Relaxed structures: P6322 BaAl2O4(0001) on P-4m2 HgCdTe2(100) [zincblende (110)]

5 cells of BaAl2O4(0001) on 4 of HgCdTe2(100), with [1-100] along [010]; the film is strained by +2.7% and +1.2% in the plane and −0.8% along its normal. The learned potential PET-MAD placed the film on the substrate, for up to three pairs of terminations. DFT then relaxed up to 6 Å on each side of the interface, with the rest of the substrate held and the rest of the film rigid, and the same atoms of each slab alone.

The interface (Al50Ba25Cd20Hg20O100Te40), relaxed in r2SCAN+rVV10:
255
Lattice="-9.2178 0 0 -4.6089 -13.1103 0 0 0 57.6" pbc="T T F"
Te -9.214 -11.6 7.075
Te -4.606 -11.6 7.075
Te -9.215 -5.045 7.075
Te -4.606 -5.045 7.075
Cd -11.519 -10.264 7.896
Cd -6.91 -10.264 7.896
Cd -6.91 -3.709 7.896
Cd -2.301 -3.709 7.896
Hg -9.215 -12.99 9.498
Hg -4.606 -12.99 9.498
Hg -9.215 -6.435 9.498
Hg -4.606 -6.435 9.498
Te -11.521 -8.135 9.667
Te -6.912 -8.135 9.667
Te -6.912 -1.58 9.667
Te -2.304 -1.58 9.667
Te -9.218 -11.464 11.921
Te -4.609 -11.464 11.921
Cd -11.522 -9.833 11.921
Cd -6.913 -9.833 11.921
Te -9.218 -4.909 11.921
Te -4.609 -4.909 11.921
Cd -6.913 -3.278 11.921
Cd -2.304 -3.278 11.921
Te -11.522 -8.201 14.225
Te -6.913 -8.201 14.225
Hg -9.218 -6.555 14.225
Hg -4.609 -6.555 14.225
Te -6.913 -1.646 14.225
Te -2.304 -1.646 14.225
Hg -4.609 0 14.225
Hg 0 0 14.225
Te -9.218 -11.464 16.529
Te -4.609 -11.464 16.529
Cd -11.522 -9.833 16.529
Cd -6.913 -9.833 16.529
Te -9.218 -4.909 16.529
Te -4.609 -4.909 16.529
Cd -6.913 -3.278 16.529
Cd -2.304 -3.278 16.529
Te -11.522 -8.201 18.834
Te -6.913 -8.201 18.834
Hg -9.218 -6.555 18.834
Hg -4.609 -6.555 18.834
Te -6.913 -1.646 18.834
Te -2.304 -1.646 18.834
Hg -4.609 0 18.834
Hg 0 0 18.834
Te -9.218 -11.464 21.138
Te -4.609 -11.464 21.138
Cd -11.522 -9.833 21.138
Cd -6.913 -9.833 21.138
Te -9.218 -4.909 21.138
Te -4.609 -4.909 21.138
Cd -6.913 -3.278 21.138
Cd -2.304 -3.278 21.138
Te -11.522 -8.201 23.443
Te -6.913 -8.201 23.443
Hg -9.218 -6.555 23.443
Hg -4.609 -6.555 23.443
Te -6.913 -1.646 23.443
Te -2.304 -1.646 23.443
Hg -4.609 0 23.443
Hg 0 0 23.443
Cd -11.309 -9.972 25.579
Te -9.207 -4.803 25.644
Te -4.582 -11.328 25.714
Cd -7.079 -9.892 25.711
Cd -2.424 -3.379 25.666
Te -9.194 -11.694 25.915
Te -4.658 -5.003 25.922
Cd -6.835 -3.14 25.865
Hg -9.449 -7.003 27.228
Te -1.94 -1.329 27.491
Te -6.989 -8.116 27.917
Te -11.513 -8.617 28.084
Hg -4.491 -6.851 28.189
Hg -4.408 -12.194 28.254
Te -7.194 -1.681 28.252
Hg -4.502 -1.371 28.256
O -4.431 -11.923 30.353
O -4.3 -6.204 30.389
Ba -10.447 -11.879 30.639
O -4.205 -1.031 30.577
O -8.863 -9.907 30.728
Ba -10.635 -6.541 30.748
O -9.011 -4.483 30.653
Ba -6.371 -4.289 30.721
Ba -1.548 -1.595 30.826
Ba -6.347 -9.667 30.854
Al -4.516 -11.986 32.123
Al -4.543 -6.661 32.078
Al -4.547 -1.411 32.241
Al -9.155 -9.43 32.372
O -6.147 -7.369 32.376
Al -9.16 -4.184 32.354
O -6.166 -12.566 32.453
O -6.108 -2.203 32.538
O -12.42 -12.954 32.747
O -4.437 -10.334 32.734
O -9.051 -7.681 32.714
O -3.213 -7.681 32.659
O -10.737 -10.094 32.771
O -10.75 -4.839 32.786
O -9.057 -2.468 32.783
O -3.206 -2.431 32.811
O -4.501 -5.071 32.866
O -9.095 -12.894 32.972
O -7.793 -5.044 33.069
O -7.814 -10.241 33.21
Al -12.269 -9.355 33.194
Al -7.592 -6.796 33.22
Al -7.608 -1.536 33.185
Al -7.607 -11.996 33.308
Al -3.072 -4.129 33.256
Ba -10.736 -12.037 34.929
O -12.215 -9.358 34.948
O -7.424 -6.98 34.948
Ba -10.691 -6.798 34.948
O -7.489 -1.574 34.936
O -7.292 -12.234 34.988
Ba -6.025 -4.185 34.994
O -2.95 -4.169 34.978
Ba -1.437 -1.58 35.028
Ba -6.004 -9.45 35.06
Al -7.542 -12.076 36.695
Al -12.151 -9.454 36.695
Al -7.542 -6.832 36.695
Al -2.933 -4.21 36.695
Al -7.542 -1.588 36.695
O -6.009 -11.34 37.16
O -12.27 -11.146 37.16
O -8.961 -11.144 37.159
O -10.618 -8.718 37.16
O -7.661 -8.524 37.16
O -4.352 -8.522 37.159
O -6.009 -6.096 37.16
O -8.961 -5.9 37.159
O -3.052 -5.902 37.16
O -1.4 -3.474 37.16
O -7.661 -3.28 37.16
O -4.352 -3.278 37.159
O -6.009 -0.852 37.16
O -8.961 -0.656 37.159
O -3.052 -0.658 37.16
Al -4.474 -12.075 37.624
Al -9.083 -9.453 37.624
Al -4.474 -6.831 37.624
Al -9.083 -4.209 37.624
Al -4.474 -1.587 37.624
Ba -10.623 -12.074 39.357
O -4.485 -12.072 39.358
Ba -6.014 -9.452 39.357
O -9.094 -9.45 39.358
Ba -10.623 -6.83 39.357
O -4.485 -6.827 39.358
O -9.094 -4.205 39.358
Ba -6.014 -4.208 39.357
O -4.485 -1.583 39.358
Ba -1.405 -1.586 39.357
Al -4.473 -12.07 41.093
Al -9.082 -9.448 41.093
Al -4.473 -6.826 41.093
Al -9.082 -4.204 41.093
Al -4.473 -1.582 41.093
O -12.27 -13.002 41.555
O -8.961 -13.001 41.558
O -6.004 -12.806 41.56
O -7.662 -10.38 41.555
O -4.352 -10.379 41.558
O -10.613 -10.184 41.56
O -8.961 -7.756 41.558
O -3.053 -7.758 41.555
O -6.004 -7.562 41.56
O -7.662 -5.136 41.555
O -4.352 -5.134 41.558
O -10.613 -4.94 41.56
O -8.961 -2.512 41.558
O -3.053 -2.514 41.555
O -6.004 -2.318 41.56
Al -7.539 -12.071 42.021
Al -12.148 -9.449 42.021
Al -7.539 -6.827 42.021
Al -2.93 -4.205 42.021
Al -7.539 -1.583 42.021
Ba -10.605 -12.073 43.756
O -7.533 -12.073 43.756
O -12.142 -9.451 43.756
Ba -5.996 -9.451 43.756
Ba -10.605 -6.829 43.756
O -7.533 -6.829 43.756
Ba -5.996 -4.206 43.756
O -2.924 -4.207 43.756
O -7.533 -1.585 43.756
Ba -1.387 -1.584 43.756
Al -7.542 -12.076 45.49
Al -12.151 -9.454 45.49
Al -7.542 -6.832 45.49
Al -2.933 -4.21 45.49
Al -7.542 -1.588 45.49
O -6.009 -11.34 45.954
O -12.27 -11.146 45.955
O -8.961 -11.144 45.953
O -10.618 -8.718 45.954
O -7.661 -8.524 45.955
O -4.352 -8.522 45.953
O -6.009 -6.096 45.954
O -8.961 -5.9 45.953
O -3.052 -5.902 45.955
O -1.4 -3.474 45.954
O -7.661 -3.28 45.955
O -4.352 -3.278 45.953
O -6.009 -0.852 45.954
O -8.961 -0.656 45.953
O -3.052 -0.658 45.955
Al -4.474 -12.075 46.418
Al -9.083 -9.453 46.418
Al -4.474 -6.831 46.418
Al -9.083 -4.209 46.418
Al -4.474 -1.587 46.418
Ba -10.626 -12.074 48.178
O -4.486 -12.07 48.151
Ba -6.017 -9.452 48.178
O -9.095 -9.448 48.151
Ba -10.626 -6.83 48.178
O -4.486 -6.826 48.151
O -9.095 -4.204 48.151
Ba -6.017 -4.208 48.178
O -4.486 -1.582 48.151
Ba -1.408 -1.586 48.178
Al -4.476 -12.069 49.895
Al -9.085 -9.447 49.895
Al -4.476 -6.825 49.895
Al -9.085 -4.203 49.895
Al -4.476 -1.581 49.895
O -12.299 -13.024 50.312
O -8.923 -13.012 50.319
O -6.017 -12.769 50.31
O -7.69 -10.402 50.312
O -4.314 -10.39 50.319
O -10.626 -10.147 50.31
O -8.923 -7.768 50.319
O -3.081 -7.779 50.312
O -6.017 -7.525 50.31
O -7.69 -5.157 50.312
O -4.314 -5.146 50.319
O -10.626 -4.903 50.31
O -8.923 -2.524 50.319
O -3.081 -2.535 50.312
O -6.017 -2.281 50.31
Al -7.539 -12.069 50.517
Al -12.147 -9.447 50.517
Al -7.539 -6.825 50.517
Al -2.93 -4.203 50.517
Al -7.539 -1.581 50.517
